Relaxed structures from a DFT study of the reaction MoCl5* + H* → MoCl4* + HCl* on Mo(321) precovered with 10.8 H per nm²

They can include metastable forms and reference structures, such as a clean host or a free molecule. Learned potentials proposed many of the starting structures, and made any amorphous part.

A slab (H12Mo66), relaxed in rev-vdW-DF2 with the first 30 atoms held:
78
Lattice="9.9571 0 0 -1.9914 11.1768 0 0 0 25" pbc="T T F"
Mo 0 0 6
Mo 7.966 1.863 6
Mo 5.974 3.726 6
Mo 3.983 5.588 6
Mo 1.991 7.451 6
Mo 0 9.314 6
Mo 2.987 0.532 6.841
Mo 0.996 2.395 6.841
Mo 8.961 4.258 6.841
Mo 6.97 6.121 6.841
Mo 4.978 7.983 6.841
Mo 2.987 9.846 6.841
Mo 5.974 1.065 7.683
Mo 3.983 2.927 7.683
Mo 1.991 4.79 7.683
Mo 0 6.653 7.683
Mo 7.966 8.516 7.683
Mo 5.974 10.379 7.683
Mo 8.961 1.597 8.525
Mo 6.97 3.46 8.525
Mo 4.978 5.322 8.525
Mo 2.987 7.185 8.525
Mo 0.996 9.048 8.525
Mo -0.996 10.911 8.525
Mo 3.983 0.266 9.366
Mo 1.991 2.129 9.366
Mo 0 3.992 9.366
Mo 7.966 5.854 9.366
Mo 5.974 7.717 9.366
Mo 3.983 9.58 9.366
Mo 6.986 0.798 10.209
Mo 4.994 2.673 10.207
Mo 3.001 4.527 10.227
Mo 1.018 6.377 10.232
Mo -0.967 8.238 10.229
Mo 6.99 10.106 10.22
Mo 0.037 1.306 11.062
Mo 8 3.179 11.063
Mo 6.013 5.038 11.066
Mo 4.024 6.893 11.061
Mo 2.029 8.761 11.062
Mo 0.035 10.618 11.053
Mo 5.009 0.018 11.841
Mo 3.035 1.838 11.883
Mo 1.025 3.705 11.912
Mo -0.972 5.571 11.924
Mo 6.99 7.441 11.914
Mo 4.994 9.31 11.901
Mo 7.961 0.488 12.769
Mo 5.97 2.352 12.76
Mo 4 4.211 12.761
Mo 2.005 6.115 12.806
Mo 0.048 7.962 12.79
Mo 7.966 9.799 12.795
Mo 0.981 1.037 13.473
Mo 8.937 2.883 13.537
Mo 4.976 6.676 13.548
Mo 3.013 8.604 13.463
Mo 1.014 10.44 13.462
Mo 6.937 4.765 13.553
H -0.392 9.324 14.053
Mo 3.952 1.53 14.248
Mo 1.957 3.377 14.207
H 9.096 1.14 14.3
H 7.098 3.004 14.309
H 5.09 4.915 14.311
Mo -0.1 5.299 14.305
H 3.178 6.885 14.281
Mo 7.847 7.168 14.319
Mo 5.869 9.068 14.302
Mo 3.956 10.886 14.306
H 1.756 5.301 14.678
H -0.202 7.178 14.663
H 7.696 9.065 14.804
H 0.11 3.56 15.073
H 8.042 5.433 15.105
H 6.056 7.332 15.15
H 5.053 10.117 15.654
